Relaxed structures from a DFT study of interstitial Mg at the 30° Shockley partial in Si (Fd-3m)

They can include metastable forms and reference structures, such as a clean host or a free molecule. Learned potentials proposed many of the starting structures, and made any amorphous part.

The defect in the dipole's cell (MgSi576), relaxed in r2SCAN:
577
Lattice="20.5541 -18.8822 0.9265 19.5229 18.8822 -0.7957 0 0 15.3992" pbc="T T T"
Si 11.992 9.033 -0.318
Si 27.566 9.821 -0.267
Si 16.498 5.889 -0.151
Si 25.38 6.669 -0.177
Si 25.361 9.018 -0.186
Si 14.232 9.813 -0.202
Si 14.259 12.181 -0.18
Si 16.549 3.533 -0.085
Si 23.221 3.529 -0.07
Si 23.17 5.881 -0.125
Si 18.723 6.668 -0.123
Si 18.706 9.025 -0.139
Si 20.929 9.807 -0.135
Si 20.94 12.163 -0.106
Si 23.159 12.949 -0.132
Si 16.502 12.954 -0.114
Si 23.196 15.305 -0.066
Si 21.013 2.739 -0.045
Si 16.564 15.313 -0.04
Si 18.805 16.107 -0.015
Si 12.38 -0.412 0.141
Si 18.912 -0.399 0.083
Si 14.551 0.389 0.069
Si 21.116 0.386 0.063
Si 12.423 -2.78 0.266
Si 25.752 -2.75 0.251
Si 28.086 -6.658 0.402
Si 10.289 -6.037 0.434
Si 10.285 -3.728 0.436
Si 30.33 -3.439 0.446
Si 30.322 -5.834 0.506
Si 8.049 -6.729 0.554
Si 5.879 -2.772 0.67
Si 32.594 -2.722 0.829
Si 5.956 -0.392 0.847
Si 3.792 0.41 0.939
Si 39.556 -0.409 1.069
Si 37.366 0.396 1.12
Si 4.067 2.765 1.162
Si 6.335 3.531 1.243
Si 32.832 -0.391 1.301
Si 6.379 5.896 1.319
Si 33.125 3.6 1.429
Si 33.133 5.941 1.477
Si 8.628 6.65 1.518
Si 28.698 6.712 1.608
Si 28.688 9.052 1.629
Si 10.877 9.845 1.58
Si 9.188 -0.625 1.716
Si 10.95 2.694 1.68
Si 30.917 2.863 1.672
Si 13.136 5.881 1.681
Si 26.502 5.89 1.733
Si 15.357 9.032 1.736
Si 24.252 9.799 1.749
Si 13.173 3.518 1.762
Si 26.547 3.536 1.785
Si 19.84 5.881 1.81
Si 15.366 6.67 1.759
Si 22.057 6.665 1.799
Si 22.036 9.017 1.786
Si 17.59 9.81 1.783
Si 24.254 12.148 1.774
Si 17.609 12.169 1.812
Si 19.839 12.953 1.829
Si 28.85 -0.381 1.943
Si 17.676 2.744 1.864
Si 24.345 2.741 1.853
Si 19.893 3.526 1.869
Si 19.892 15.31 1.901
Si 22.117 16.107 1.883
Si 15.595 -0.401 2.042
Si 22.255 -0.401 1.988
Si 11.247 0.368 2.037
Si 17.799 0.391 2.005
Si 24.455 0.387 1.956
Si 17.967 -16.118 2.095
Si 20.193 -15.32 2.077
Si 20.242 -12.963 2.149
Si 20.176 -3.538 2.114
Si 15.725 -2.755 2.129
Si 22.392 -2.754 2.12
Si 15.822 -12.162 2.202
Si 22.472 -12.178 2.167
Si 15.821 -9.812 2.228
Si 22.488 -9.818 2.196
Si 18.038 -9.029 2.192
Si 24.721 -9.039 2.244
Si 18.015 -6.676 2.18
Si 24.71 -6.677 2.223
Si 13.571 -5.908 2.242
Si 20.232 -5.892 2.17
Si 13.527 -3.554 2.192
Si 26.903 -3.523 2.217
Si 11.387 -9.068 2.347
Si 26.941 -5.887 2.301
Si 9.171 -2.885 2.327
Si 29.133 -2.707 2.304
Si 29.202 -9.849 2.402
Si 11.375 -6.729 2.37
Si 30.913 0.601 2.397
Si 31.452 -6.655 2.464
Si 6.942 -5.956 2.497
Si 6.962 -3.617 2.545
Si 33.701 -5.901 2.662
Si 33.752 -3.535 2.738
Si 7.259 0.366 2.697
Si 36.021 -2.774 2.821
Si 2.726 -0.407 2.857
Si 0.538 0.399 2.908
Si 36.297 -0.422 3.039
Si 34.134 0.393 3.155
Si 7.479 2.707 3.151
Si 34.204 2.771 3.313
Si 32.029 6.712 3.422
Si 9.749 3.434 3.537
Si 9.754 5.827 3.477
Si 29.789 6.018 3.54
Si 11.993 9.033 3.533
Si 29.779 3.706 3.563
Si 11.988 6.651 3.579
Si 14.231 9.817 3.649
Si 27.579 9.812 3.579
Si 14.316 2.737 3.729
Si 27.643 2.765 3.719
Si 16.493 5.885 3.7
Si 23.179 5.883 3.721
Si 18.719 6.667 3.727
Si 25.391 6.671 3.668
Si 18.705 9.024 3.71
Si 25.367 9.022 3.661
Si 20.93 9.808 3.715
Si 14.255 12.186 3.674
Si 20.946 12.165 3.742
Si 16.498 12.955 3.74
Si 23.169 12.951 3.715
Si 27.703 0.403 3.844
Si 21.023 2.742 3.802
Si 16.541 3.527 3.768
Si 23.231 3.529 3.775
Si 16.557 15.314 3.818
Si 23.218 15.309 3.78
Si 18.796 16.106 3.84
Si 18.946 -0.397 3.924
Si 25.527 -0.401 3.915
Si 14.438 0.386 3.949
Si 21.147 0.389 3.906
Si 21.28 -16.115 3.994
Si 16.889 -15.312 4.045
Si 23.522 -15.321 4.02
Si 19.054 -2.751 4.028
Si 12.226 -0.429 4.047
Si 16.92 -12.957 4.11
Si 23.578 -12.961 4.095
Si 19.14 -12.172 4.083
Si 19.147 -9.815 4.113
Si 21.37 -9.033 4.118
Si 21.35 -6.677 4.104
Si 16.902 -5.894 4.105
Si 23.576 -5.897 4.132
Si 16.847 -3.541 4.053
Si 23.524 -3.541 4.066
Si 12.416 -2.775 4.123
Si 25.745 -2.747 4.107
Si 25.82 -12.186 4.161
Si 12.509 -9.838 4.242
Si 25.845 -9.818 4.183
Si 14.713 -9.032 4.163
Si 14.693 -6.682 4.155
Si 28.085 -9.037 4.3
Si 28.093 -6.657 4.253
Si 10.245 -5.916 4.291
Si 10.226 -3.555 4.299
Si 30.349 -3.449 4.295
Si 8.045 -6.724 4.404
Si 30.332 -5.838 4.352
Si 5.921 -2.792 4.513
Si 6.136 -0.43 4.636
Si 32.634 -2.733 4.661
Si 3.929 0.392 4.745
Si 30.926 0.618 4.839
Si 32.992 -0.403 5.046
Si 39.509 -0.409 4.952
Si 37.32 0.395 5.014
Si 4.086 2.756 5.002
Si 6.349 3.52 5.077
Si 6.387 5.889 5.16
Si 33.136 3.618 5.257
Si 33.142 5.954 5.325
Si 30.931 2.887 5.398
Si 8.632 6.648 5.364
Si 10.876 9.845 5.43
Si 10.923 2.681 5.545
Si 13.127 5.871 5.534
Si 28.691 6.729 5.497
Si 28.686 9.063 5.498
Si 13.158 3.502 5.617
Si 26.535 3.547 5.643
Si 26.497 5.899 5.592
Si 15.36 6.663 5.609
Si 22.06 6.664 5.645
Si 15.355 9.027 5.585
Si 22.036 9.016 5.635
Si 17.589 9.806 5.633
Si 24.252 9.796 5.597
Si 24.251 12.144 5.628
Si 28.962 -0.363 5.721
Si 17.682 2.745 5.709
Si 24.338 2.745 5.71
Si 19.898 3.528 5.715
Si 19.843 5.882 5.657
Si 17.612 12.165 5.66
Si 19.842 12.952 5.676
Si 19.899 15.309 5.745
Si 22.127 16.107 5.725
Si 15.627 -0.401 5.849
Si 17.821 0.392 5.827
Si 24.44 0.393 5.834
Si 20.188 -15.318 5.934
Si 22.243 -0.402 5.856
Si 17.962 -16.117 5.954
Si 20.239 -12.96 6.002
Si 15.829 -12.154 6.049
Si 22.468 -12.173 6.02
Si 22.488 -9.814 6.047
Si 18.04 -9.025 6.043
Si 18.014 -6.673 6.033
Si 20.231 -5.891 6.023
Si 13.534 -3.557 6.04
Si 20.174 -3.537 5.966
Si 15.73 -2.755 5.97
Si 22.39 -2.754 5.972
Si 11.091 0.348 5.987
Si 15.824 -9.806 6.079
Si 24.722 -9.033 6.096
Si 24.714 -6.67 6.072
Si 13.576 -5.91 6.084
Si 26.949 -5.879 6.149
Si 26.915 -3.512 6.067
Si 29.152 -2.694 6.142
Si 11.388 -9.069 6.171
Si 11.38 -6.732 6.17
Si 29.202 -9.85 6.251
Si 31.447 -6.654 6.319
Si 9.146 -2.875 6.305
Si 6.937 -5.96 6.353
Si 6.946 -3.623 6.424
Si 33.694 -5.898 6.52
Si 33.737 -3.531 6.603
Si 7.096 0.394 6.65
Si 36.002 -2.767 6.676
Si 2.783 -0.405 6.657
Si 0.59 0.398 6.722
Si 36.186 -0.405 6.924
Si 9.145 -0.622 6.961
Si 33.99 0.417 7.034
Si 7.451 2.725 7.021
Si 34.17 2.78 7.161
Si 9.746 5.832 7.331
Si 32.029 6.721 7.27
Si 9.734 3.443 7.393
Si 29.837 3.585 7.377
Si 29.822 5.934 7.382
Si 11.984 6.652 7.429
Si 11.992 9.032 7.382
Si 27.566 9.825 7.431
Si 16.499 5.89 7.549
Si 25.379 6.672 7.521
Si 25.361 9.021 7.513
Si 14.232 9.812 7.498
Si 14.259 12.18 7.521
Si 27.822 0.416 7.647
Si 14.331 2.737 7.575
Si 27.658 2.767 7.559
Si 16.55 3.533 7.615
Si 23.222 3.53 7.628
Si 23.17 5.883 7.573
Si 18.724 6.668 7.576
Si 18.707 9.025 7.561
Si 20.931 9.806 7.565
Si 20.941 12.163 7.594
Si 23.161 12.948 7.567
Si 16.502 12.953 7.585
Si 23.198 15.304 7.634
Si 25.616 -0.396 7.738
Si 21.014 2.74 7.653
Si 16.561 15.312 7.66
Si 18.804 16.106 7.684
Si 21.293 -16.116 7.839
Si 12.379 -0.412 7.841
Si 18.911 -0.398 7.781
Si 14.55 0.389 7.769
Si 21.115 0.387 7.762
Si 16.869 -15.317 7.896
Si 23.533 -15.323 7.861
Si 23.583 -12.964 7.939
Si 19.135 -12.173 7.936
Si 16.84 -3.537 7.904
Si 23.529 -3.536 7.914
Si 19.047 -2.751 7.879
Si 16.913 -12.959 7.961
Si 25.826 -12.192 8.005
Si 19.147 -9.816 7.964
Si 25.846 -9.823 8.031
Si 14.709 -9.032 8.014
Si 21.371 -9.032 7.969
Si 14.683 -6.683 8.008
Si 21.355 -6.675 7.953
Si 16.894 -5.891 7.957
Si 23.581 -5.893 7.981
Si 12.423 -2.78 7.965
Si 25.754 -2.745 7.954
Si 12.495 -9.816 8.093
Si 28.084 -9.039 8.149
Si 28.088 -6.657 8.104
Si 10.289 -6.037 8.134
Si 10.286 -3.728 8.135
Si 30.329 -3.443 8.149
Si 30.324 -5.834 8.206
Si 8.049 -6.726 8.253
Si 5.881 -2.774 8.37
Si 32.602 -2.718 8.524
Si 5.958 -0.392 8.547
Si 3.796 0.41 8.638
Si 39.558 -0.408 8.77
Si 37.367 0.396 8.821
Si 32.847 -0.377 8.949
Si 4.068 2.764 8.862
Si 6.335 3.531 8.943
Si 6.379 5.896 9.019
Si 33.121 3.61 9.124
Si 33.137 5.948 9.173
Si 8.627 6.65 9.218
Si 30.905 2.9 9.325
Si 28.693 6.727 9.308
Si 28.686 9.063 9.331
Si 10.876 9.843 9.28
Si 9.188 -0.625 9.417
Si 10.951 2.694 9.38
Si 13.136 5.881 9.38
Si 26.5 5.9 9.435
Si 15.357 9.032 9.437
Si 24.253 9.799 9.449
Si 13.174 3.518 9.462
Si 26.539 3.548 9.483
Si 19.841 5.882 9.51
Si 15.367 6.67 9.458
Si 22.058 6.664 9.5
Si 22.037 9.017 9.487
Si 17.59 9.809 9.483
Si 24.255 12.148 9.475
Si 17.609 12.168 9.512
Si 19.838 12.952 9.528
Si 28.833 -0.374 9.635
Si 24.467 0.39 9.646
Si 17.678 2.744 9.563
Si 24.343 2.745 9.552
Si 19.895 3.527 9.568
Si 19.891 15.309 9.6
Si 22.117 16.106 9.582
Si 15.596 -0.4 9.742
Si 22.264 -0.401 9.68
Si 11.247 0.368 9.737
Si 17.801 0.391 9.704
Si 17.968 -16.116 9.793
Si 20.193 -15.32 9.777
Si 20.242 -12.962 9.849
Si 20.175 -3.536 9.812
Si 15.726 -2.754 9.828
Si 22.391 -2.754 9.818
Si 30.908 0.635 9.841
Si 15.825 -12.156 9.901
Si 22.472 -12.178 9.867
Si 15.824 -9.808 9.927
Si 22.488 -9.818 9.896
Si 18.039 -9.026 9.891
Si 24.72 -9.038 9.944
Si 18.016 -6.673 9.879
Si 24.709 -6.676 9.923
Si 13.572 -5.906 9.942
Si 20.233 -5.89 9.87
Si 13.528 -3.553 9.892
Si 26.9 -3.523 9.921
Si 11.387 -9.064 10.047
Si 26.941 -5.887 10.002
Si 9.172 -2.886 10.027
Si 29.125 -2.702 10.005
Si 29.201 -9.849 10.103
Si 11.376 -6.727 10.07
Si 31.449 -6.656 10.166
Si 6.943 -5.957 10.198
Si 6.963 -3.618 10.245
Si 33.698 -5.9 10.363
Si 33.74 -3.535 10.441
Si 7.259 0.365 10.397
Si 36.011 -2.773 10.518
Si 2.728 -0.408 10.555
Si 0.541 0.398 10.607
Si 36.281 -0.418 10.737
Si 34.111 0.384 10.829
Si 7.48 2.706 10.851
Si 34.197 2.764 11.002
Si 32.029 6.713 11.118
Si 9.749 3.434 11.236
Si 29.776 3.715 11.214
Si 9.754 5.827 11.177
Si 29.788 6.025 11.236
Si 11.992 9.033 11.233
Si 11.988 6.651 11.278
Si 14.23 9.817 11.35
Si 27.579 9.813 11.284
Si 14.317 2.737 11.428
Si 27.641 2.773 11.408
Si 16.493 5.885 11.4
Si 23.179 5.882 11.423
Si 18.72 6.666 11.427
Si 25.389 6.673 11.37
Si 18.705 9.024 11.41
Si 25.367 9.023 11.364
Si 20.93 9.807 11.415
Si 14.253 12.187 11.375
Si 20.946 12.165 11.442
Si 16.497 12.954 11.439
Si 23.168 12.951 11.415
Si 27.692 0.413 11.525
Si 21.024 2.742 11.502
Si 16.543 3.527 11.467
Si 23.233 3.529 11.477
Si 16.551 15.312 11.515
Si 23.217 15.308 11.479
Si 18.791 16.106 11.538
Si 18.951 -0.396 11.62
Si 25.519 -0.399 11.614
Si 14.439 0.386 11.649
Si 21.154 0.389 11.601
Si 21.28 -16.116 11.694
Si 16.884 -15.316 11.741
Si 23.521 -15.321 11.72
Si 19.055 -2.75 11.727
Si 12.227 -0.429 11.747
Si 16.918 -12.96 11.808
Si 23.578 -12.962 11.795
Si 19.138 -12.173 11.783
Si 19.146 -9.816 11.813
Si 21.37 -9.033 11.818
Si 21.35 -6.676 11.803
Si 16.903 -5.893 11.805
Si 23.575 -5.896 11.832
Si 16.848 -3.541 11.753
Si 23.519 -3.54 11.764
Si 12.417 -2.775 11.823
Si 25.738 -2.743 11.805
Si 25.82 -12.187 11.861
Si 12.509 -9.837 11.941
Si 25.844 -9.819 11.883
Si 14.714 -9.031 11.862
Si 14.693 -6.682 11.855
Si 28.083 -9.038 12
Si 28.089 -6.658 11.953
Si 10.245 -5.916 11.992
Si 10.227 -3.555 12
Si 30.331 -3.453 11.993
Si 8.046 -6.724 12.107
Si 30.326 -5.84 12.052
Si 5.92 -2.792 12.213
Si 6.135 -0.43 12.336
Si 30.916 0.608 12.279
Si 32.616 -2.739 12.367
Si 3.928 0.391 12.444
Si 39.507 -0.408 12.647
Si 32.958 -0.409 12.732
Si 37.318 0.396 12.705
Si 4.086 2.756 12.701
Si 6.349 3.52 12.776
Si 6.387 5.889 12.86
Si 30.936 2.865 13.04
Si 33.14 3.609 12.95
Si 33.139 5.947 13.02
Si 8.633 6.648 13.063
Si 10.875 9.846 13.13
Si 10.923 2.681 13.245
Si 13.127 5.87 13.234
Si 28.693 6.719 13.197
Si 28.687 9.057 13.202
Si 13.159 3.502 13.316
Si 26.537 3.544 13.341
Si 26.497 5.897 13.294
Si 15.36 6.663 13.308
Si 22.059 6.663 13.346
Si 15.354 9.027 13.285
Si 22.036 9.016 13.335
Si 17.588 9.806 13.332
Si 24.251 9.797 13.299
Si 24.25 12.145 13.328
Si 28.98 -0.372 13.388
Si 17.682 2.745 13.409
Si 24.34 2.744 13.415
Si 19.898 3.527 13.415
Si 19.842 5.882 13.358
Si 17.611 12.166 13.359
Si 19.842 12.952 13.375
Si 19.896 15.31 13.443
Si 22.125 16.108 13.423
Si 15.63 -0.402 13.547
Si 17.825 0.393 13.526
Si 24.437 0.39 13.534
Si 20.185 -15.319 13.633
Si 22.243 -0.404 13.555
Si 17.958 -16.119 13.65
Si 20.237 -12.962 13.702
Si 15.827 -12.158 13.747
Si 22.467 -12.174 13.719
Si 22.487 -9.814 13.747
Si 18.039 -9.028 13.743
Si 18.014 -6.675 13.733
Si 20.23 -5.892 13.722
Si 13.534 -3.558 13.741
Si 20.173 -3.538 13.666
Si 15.731 -2.755 13.67
Si 22.389 -2.756 13.673
Si 11.091 0.349 13.687
Si 15.823 -9.809 13.778
Si 24.721 -9.033 13.795
Si 24.714 -6.67 13.773
Si 13.576 -5.911 13.784
Si 26.947 -5.878 13.849
Si 26.912 -3.51 13.757
Si 29.148 -2.697 13.846
Si 11.388 -9.071 13.871
Si 11.379 -6.733 13.871
Si 29.203 -9.851 13.951
Si 31.446 -6.653 14.019
Si 9.145 -2.874 14.005
Si 6.936 -5.959 14.054
Si 6.945 -3.622 14.125
Si 33.692 -5.894 14.222
Si 33.736 -3.524 14.303
Si 7.095 0.394 14.35
Si 36.002 -2.77 14.375
Si 2.78 -0.405 14.355
Si 0.587 0.398 14.42
Si 36.191 -0.409 14.618
Si 9.144 -0.622 14.661
Si 33.972 0.398 14.749
Si 7.451 2.725 14.72
Si 34.157 2.766 14.864
Mg 30.892 0.703 15.043
Si 9.747 5.832 15.031
Si 32.032 6.714 14.968
Si 9.734 3.443 15.092
Si 29.849 3.541 15.08
Si 29.83 5.914 15.08
Si 11.985 6.652 15.129
Si 27.811 0.39 15.33
Si 14.33 2.737 15.274
Si 27.656 2.746 15.254
Si 25.591 -0.403 15.448
Si 21.291 -16.116 15.537
Si 16.862 -15.326 15.596
Si 23.532 -15.323 15.56
Si 23.583 -12.964 15.638
Si 19.131 -12.178 15.635
Si 16.84 -3.539 15.605
Si 23.527 -3.537 15.615
Si 19.047 -2.752 15.58
Si 16.908 -12.966 15.66
Si 25.825 -12.192 15.705
Si 19.145 -9.82 15.663
Si 25.846 -9.823 15.729
Si 14.708 -9.036 15.713
Si 21.369 -9.034 15.668
Si 14.683 -6.685 15.708
Si 21.353 -6.677 15.653
Si 16.893 -5.893 15.657
Si 23.579 -5.895 15.682
Si 12.493 -9.821 15.792
Si 28.084 -9.038 15.847
